Relaxed point defects in Sc3Ga5O12 (Ia-3d)

Each is one defect in a periodic cell, named by the atoms that it adds and removes. Nearby atoms may have rearranged, and its site needn't be the most stable one. Unless it was free, the lattice is the bulk crystal's, which may come from another functional.

One interstitial Ni atom (Ga20NiO48Sc12, charge +2), loosely relaxed in r2SCAN:
81
Lattice="5.975 5.975 -5.975 5.975 5.975 5.975 5.975 -5.975 -5.975" pbc="T T T"
O 11.693 0.648 -10.187
Ga 10.455 0.015 -8.947
O 13.16 2.145 -8.644
O 9.256 1.191 -8.255
Ga 11.939 2.949 -7.488
O 8.213 3.27 -7.132
O 7.747 -0.308 -6.699
O 6.78 -4.214 -6.297
O 11.214 1.778 -6.299
O 12.676 4.117 -6.299
Ga 8.915 -1.514 -6.001
Ga 11.904 -0.019 -5.982
Sc 8.957 1.474 -5.973
Ga 8.972 4.45 -5.967
Sc 14.942 4.464 -5.973
Ga 11.986 5.927 -5.982
O 6.69 1.826 -5.701
O 10.103 -0.331 -5.277
O 7.789 5.639 -5.253
O 13.778 6.234 -5.272
O 14.209 2.693 -4.787
O 9.701 3.244 -4.805
O 8.249 -2.72 -4.745
Ni 6.969 -4.01 -4.482
Sc 5.378 -2.393 -4.489
Ga 5.962 2.973 -4.487
Sc 11.957 2.962 -4.487
O 6.206 -0.578 -4.178
O 12.221 0.703 -4.183
O 11.674 5.218 -4.176
O 8.684 1.141 -3.71
O 15.243 4.809 -3.697
O 9.284 7.143 -3.746
O 4.79 2.277 -3.265
O 7.157 3.651 -3.28
O 13.096 8.224 -3.281
Ga 7.473 -0.007 -2.973
Sc 10.453 -0.024 -3.003
Ga 8.988 2.933 -3.001
Ga 14.929 3.009 -2.985
Ga 10.461 5.951 -3.021
Sc 13.441 5.963 -3.005
Sc 4.447 0.136 -2.937
Sc 7.5 5.766 -2.921
Ga 9.045 8.936 -2.941
Ga 14.839 8.978 -2.948
O 10.797 2.242 -2.679
O 13.133 3.703 -2.674
O 4.73 -2.203 -2.596
O 8.652 -1.207 -2.27
O 2.692 1.176 -2.277
O 9.244 4.774 -2.3
O 11.64 6.711 -1.853
O 6.265 0.712 -1.808
O 5.686 5.224 -1.838
Sc 5.988 2.953 -1.498
Ga 11.961 2.978 -1.486
Sc 11.953 8.943 -1.502
O 8.236 2.685 -1.194
O 3.702 3.247 -1.151
O 9.68 8.644 -1.158
O 4.174 -0.303 -0.71
O 10.155 0.29 -0.731
O 7.759 6.244 -0.725
O 11.143 4.222 -0.409
Sc 3.172 1.429 -0.071
Sc 8.808 4.499 -0.062
Ga 11.905 6.063 -0.063
Ga 11.962 11.845 -0.063
Ga 8.951 1.471 -0.033
Ga 8.93 7.457 0.012
O 5.291 1.782 0.274
O 6.668 4.148 0.271
O 11.205 10.108 0.286
O 10.105 6.25 0.706
O 9.546 2.727 1.174
Ga 5.966 2.972 1.486
O 8.673 4.804 2.261
O 4.808 3.711 2.685
Ga 7.462 5.976 2.958
O 6.276 5.228 4.13

One interstitial Ni atom (Ga20NiO48Sc12, charge +4), loosely relaxed in r2SCAN:
81
Lattice="5.975 5.975 -5.975 5.975 5.975 5.975 5.975 -5.975 -5.975" pbc="T T T"
O 11.288 0.643 -10.039
Ga 10.259 -0.572 -8.845
O 13.027 2.053 -8.786
O 10.916 3.299 -8.631
Ni 11.306 1.503 -8.308
O 9.493 1.108 -8.126
Ga 12.511 3.435 -7.546
O 8.262 3.219 -7.14
O 7.801 -0.277 -6.676
O 11.59 1.958 -6.522
O 6.569 -4.211 -6.156
Ga 9.105 -1.428 -6.052
Ga 5.996 -0.008 -5.977
O 12.718 4.34 -6.028
Ga 8.986 4.418 -5.958
Sc 14.971 4.409 -6.011
Ga 17.823 5.94 -5.958
Sc 8.843 1.474 -5.945
O 6.72 1.801 -5.628
O 10.245 -0.144 -5.34
O 7.738 5.615 -5.219
O 13.527 6.625 -5.129
O 8.391 -2.712 -4.956
O 14.203 2.601 -4.854
O 9.685 3.165 -4.805
Sc 5.857 -2.89 -4.612
Ga 5.977 2.972 -4.464
Sc 11.987 3.05 -4.48
O 6.175 -0.789 -4.113
O 12.333 0.743 -4.141
O 11.573 5.29 -4.121
O 14.951 4.812 -3.947
O 8.697 1.045 -3.651
O 9.241 7.118 -3.684
O 4.748 2.241 -3.316
O 7.086 3.697 -3.196
O 13.076 8.355 -3.227
Sc 10.59 0.098 -3.109
Ga 14.855 2.977 -3.072
Sc 13.299 6.004 -3.12
Ga 7.426 -0.037 -2.995
Sc 4.466 0.192 -3.03
Ga 8.994 2.904 -2.972
Sc 7.585 5.836 -3.019
Ga 10.442 5.98 -2.885
O 10.799 2.21 -2.699
O 13.086 3.695 -2.715
O 9.268 4.725 -2.302
O 8.145 -1.551 -2.208
O 2.65 1.335 -2.098
O 5.807 5.764 -1.869
O 6.247 0.719 -1.804
O 11.663 6.739 -1.787
O 3.973 3.899 -1.609
Sc 6.072 2.821 -1.481
Ga 11.967 2.931 -1.503
Sc 11.955 8.981 -1.489
O 8.276 2.648 -1.197
O 9.711 8.678 -1.233
O 9.984 0.186 -0.756
O 4.14 -0.33 -0.724
O 7.923 6.195 -0.727
O 11.237 4.165 -0.36
Sc 8.999 4.463 -0.094
Ga 9.055 7.443 -0.037
Ga 5.872 0.111 0.065
Sc 2.857 1.367 0.094
Ga 8.949 1.481 0.054
Ga 6.139 6.029 0.053
O 5.053 1.933 0.234
O 6.686 4.154 0.196
O 11.199 10.132 0.349
O 10.193 6.256 0.723
O 9.637 2.78 1.186
Ga 5.95 3.026 1.453
O 8.798 4.889 2.455
O 4.772 3.832 2.646
Ga 3.098 2.96 2.862
Ga 8.902 3.04 2.991
Ga 7.526 6.027 3.106
O 6.261 5.29 4.194

One interstitial Ni atom (Ga20NiO48Sc12), loosely relaxed in r2SCAN:
81
Lattice="5.975 5.975 -5.975 5.975 5.975 5.975 5.975 -5.975 -5.975" pbc="T T T"
O 11.667 0.487 -10.092
Ni 10.83 2.087 -9.525
Ga 10.421 -0.137 -8.832
O 13.281 2.352 -8.721
O 9.176 1.109 -8.182
Ga 11.95 2.907 -7.561
O 8.166 3.308 -7.129
O 7.777 -0.35 -6.659
O 6.757 -4.12 -6.255
O 11.232 1.811 -6.263
O 12.655 4.115 -6.331
Ga 5.981 -5.952 -5.973
Ga 9.073 -1.467 -6.033
Sc 8.951 1.497 -5.968
Ga 8.951 4.495 -5.977
Sc 14.951 4.483 -5.978
Ga 11.95 5.926 -5.996
O 6.678 1.802 -5.698
O 7.803 5.724 -5.272
O 13.745 6.209 -5.276
O 10.167 -0.26 -5.24
O 8.499 -2.694 -4.819
O 14.23 2.701 -4.819
O 9.664 3.276 -4.822
Sc 6.43 -2.731 -4.646
Ga 5.971 3 -4.507
Sc 11.95 2.993 -4.536
O 6.312 -0.685 -4.161
O 12.251 0.778 -4.16
O 11.654 5.209 -4.184
O 8.66 1.181 -3.733
O 15.204 4.774 -3.706
O 9.314 7.124 -3.711
O 4.814 2.261 -3.307
O 7.148 3.746 -3.333
O 13.059 8.201 -3.246
Sc 4.469 -0.007 -2.987
Ga 7.496 0.016 -2.953
Sc 10.463 0.044 -2.977
Ga 8.94 2.989 -3.014
Ga 10.464 5.918 -2.992
Sc 13.424 5.939 -2.972
Sc 7.482 5.987 -2.996
Ga 9.086 8.959 -2.963
O 10.746 2.264 -2.696
O 13.115 3.68 -2.702
O 4.659 -2.181 -2.599
O 8.733 -1.142 -2.255
O 9.247 4.774 -2.252
O 2.726 1.198 -2.248
O 6.242 0.684 -1.822
O 11.656 6.639 -1.814
O 5.702 5.189 -1.741
Sc 5.99 2.978 -1.517
Ga 11.924 2.975 -1.507
Sc 11.926 8.96 -1.478
O 8.154 2.647 -1.261
O 3.759 3.294 -1.228
O 9.743 8.652 -1.158
O 4.158 -0.278 -0.698
O 10.143 0.352 -0.677
O 7.778 6.307 -0.747
O 11.23 4.15 -0.285
Sc 3.066 1.482 -0.008
Ga 8.869 1.491 -0.042
Sc 8.921 4.481 -0.009
Ga 6 5.991 0.026
Ga 11.933 5.982 -0.01
Ga 8.976 7.463 -0.002
O 5.29 1.812 0.27
O 6.722 4.178 0.322
O 11.229 10.143 0.26
O 10.129 6.242 0.723
O 9.329 2.788 1.128
Ga 5.982 2.986 1.482
O 8.609 4.878 2.293
O 4.861 3.737 2.717
Ga 8.76 3.099 3.01
Ga 7.447 6.06 3.021
Ga 8.958 8.947 2.971
O 6.246 5.328 4.172

One interstitial Ni atom (Ga20NiO48Sc12, charge +1, atomic moments summing to 1 μB), loosely relaxed in r2SCAN:
81
Lattice="5.975 5.975 -5.975 5.975 5.975 5.975 5.975 -5.975 -5.975" pbc="T T T"
O 11.661 0.546 -10.166
Ga 10.437 -0.022 -8.943
O 13.204 2.146 -8.545
O 9.255 1.181 -8.25
Ga 11.959 2.954 -7.475
O 8.222 3.274 -7.135
O 7.758 -0.306 -6.707
O 6.789 -4.263 -6.4
O 11.217 1.795 -6.277
O 12.664 4.142 -6.28
Ga 8.951 -1.497 -6.007
Ga 11.914 -0.009 -5.966
Sc 8.961 1.485 -5.975
Ga 8.971 4.466 -5.972
Sc 14.933 4.463 -5.98
Ga 11.97 5.946 -5.983
O 6.695 1.822 -5.703
O 10.116 -0.299 -5.27
O 13.769 6.245 -5.27
O 7.787 5.64 -5.245
O 8.356 -2.697 -4.773
O 14.203 2.688 -4.812
O 9.687 3.257 -4.805
Ni 6.983 -4.027 -4.484
Sc 5.435 -2.453 -4.488
Ga 5.968 2.979 -4.495
Sc 11.942 2.976 -4.487
O 6.219 -0.592 -4.181
O 12.225 0.711 -4.162
O 11.662 5.235 -4.175
O 8.674 1.151 -3.71
O 15.211 4.795 -3.706
O 9.278 7.139 -3.747
O 4.793 2.275 -3.285
O 7.143 3.659 -3.273
O 13.098 8.221 -3.278
Ga 7.472 -0.005 -2.975
Sc 10.454 -0.014 -2.996
Sc 4.451 0.119 -2.95
Ga 8.971 2.95 -2.997
Ga 14.92 2.997 -3.006
Ga 10.446 5.951 -3.013
Sc 13.431 5.959 -3.002
Ga 9.024 8.94 -2.954
Sc 7.467 5.813 -2.922
Ga 14.855 8.972 -2.949
O 10.774 2.254 -2.694
O 13.119 3.699 -2.699
O 4.744 -2.212 -2.594
O 8.65 -1.199 -2.259
O 2.713 1.173 -2.31
O 9.228 4.782 -2.293
O 6.26 0.716 -1.814
O 5.668 5.222 -1.802
O 11.638 6.702 -1.848
Sc 5.972 2.97 -1.498
Ga 11.962 2.957 -1.498
Sc 11.943 8.95 -1.502
O 8.231 2.687 -1.186
O 3.706 3.266 -1.191
O 9.697 8.644 -1.165
O 4.164 -0.286 -0.714
O 10.147 0.292 -0.739
O 7.764 6.223 -0.693
O 11.155 4.205 -0.409
Sc 3.122 1.465 -0.072
Ga 11.915 6.045 -0.059
Ga 11.957 11.861 -0.052
Ga 8.951 1.472 -0.028
Sc 8.826 4.492 -0.048
Ga 8.939 7.454 -0.008
O 5.281 1.798 0.27
O 6.67 4.147 0.289
O 11.202 10.1 0.27
O 10.114 6.252 0.701
O 9.555 2.718 1.179
Ga 5.959 2.971 1.495
O 8.669 4.798 2.267
O 4.811 3.714 2.7
Ga 7.462 5.97 2.975
O 6.274 5.213 4.135

One interstitial Ni atom (Ga20NiO48Sc12, charge +3, atomic moments summing to 1 μB), loosely relaxed in r2SCAN:
81
Lattice="5.975 5.975 -5.975 5.975 5.975 5.975 5.975 -5.975 -5.975" pbc="T T T"
O 11.432 0.463 -10.107
Ga 10.29 -0.518 -8.904
O 13.03 2.116 -8.814
O 10.91 3.365 -8.584
Ni 11.275 1.569 -8.256
O 9.436 1.13 -8.174
O 11.754 -0.154 -7.801
Ga 12.527 3.433 -7.499
O 8.255 3.217 -7.119
O 7.795 -0.29 -6.68
O 11.721 2.035 -6.356
O 6.576 -4.211 -6.164
Ga 9.129 -1.42 -6.08
Ga 5.993 -0.033 -5.974
Sc 8.812 1.471 -5.953
Ga 9.007 4.414 -5.96
O 12.795 4.412 -6.021
Sc 15.006 4.359 -6.038
Ga 17.815 5.92 -5.947
O 6.716 1.77 -5.62
O 10.238 -0.119 -5.35
O 7.763 5.603 -5.253
O 13.452 6.764 -5.07
O 8.406 -2.706 -4.992
O 14.237 2.598 -4.847
O 9.675 3.156 -4.803
Sc 5.862 -2.903 -4.584
Ga 5.971 2.953 -4.468
Sc 11.977 3.046 -4.511
O 6.192 -0.793 -4.112
O 12.34 0.706 -4.108
O 11.556 5.275 -4.126
O 14.951 4.849 -3.981
O 9.226 7.109 -3.705
O 8.695 1.052 -3.644
O 4.747 2.218 -3.318
O 7.062 3.698 -3.199
O 13.049 8.414 -3.192
Sc 10.585 0.089 -3.112
Ga 14.869 2.988 -3.074
Sc 7.501 5.874 -3.062
Sc 13.299 5.986 -3.102
Ga 7.434 -0.04 -2.983
Sc 4.47 0.163 -3.019
Ga 8.997 2.912 -2.973
Ga 10.415 5.97 -2.898
O 10.808 2.215 -2.705
O 13.112 3.712 -2.7
O 9.24 4.722 -2.314
O 8.172 -1.543 -2.206
O 2.653 1.329 -2.101
O 6.26 0.733 -1.8
O 11.65 6.709 -1.791
O 3.991 3.926 -1.65
Sc 6.06 2.837 -1.485
Ga 11.98 2.933 -1.505
Sc 11.928 8.966 -1.495
O 9.699 8.632 -1.256
O 8.285 2.65 -1.192
O 9.953 0.172 -0.753
O 4.162 -0.341 -0.738
O 7.931 6.177 -0.728
O 11.229 4.152 -0.356
Sc 8.989 4.447 -0.113
Ga 9.054 7.418 -0.029
Ga 5.876 0.127 0.073
Sc 2.844 1.364 0.084
Ga 8.93 1.468 0.064
Ga 6.145 6.067 0.06
O 5.022 1.948 0.217
O 6.674 4.157 0.194
O 11.199 10.065 0.297
O 10.192 6.233 0.733
O 9.667 2.739 1.207
Ga 5.945 3.017 1.447
O 8.797 4.872 2.47
O 4.74 3.83 2.629
Ga 3.059 2.948 2.842
Ga 8.903 3.02 3.006
Ga 7.526 6.003 3.131
O 6.24 5.283 4.207
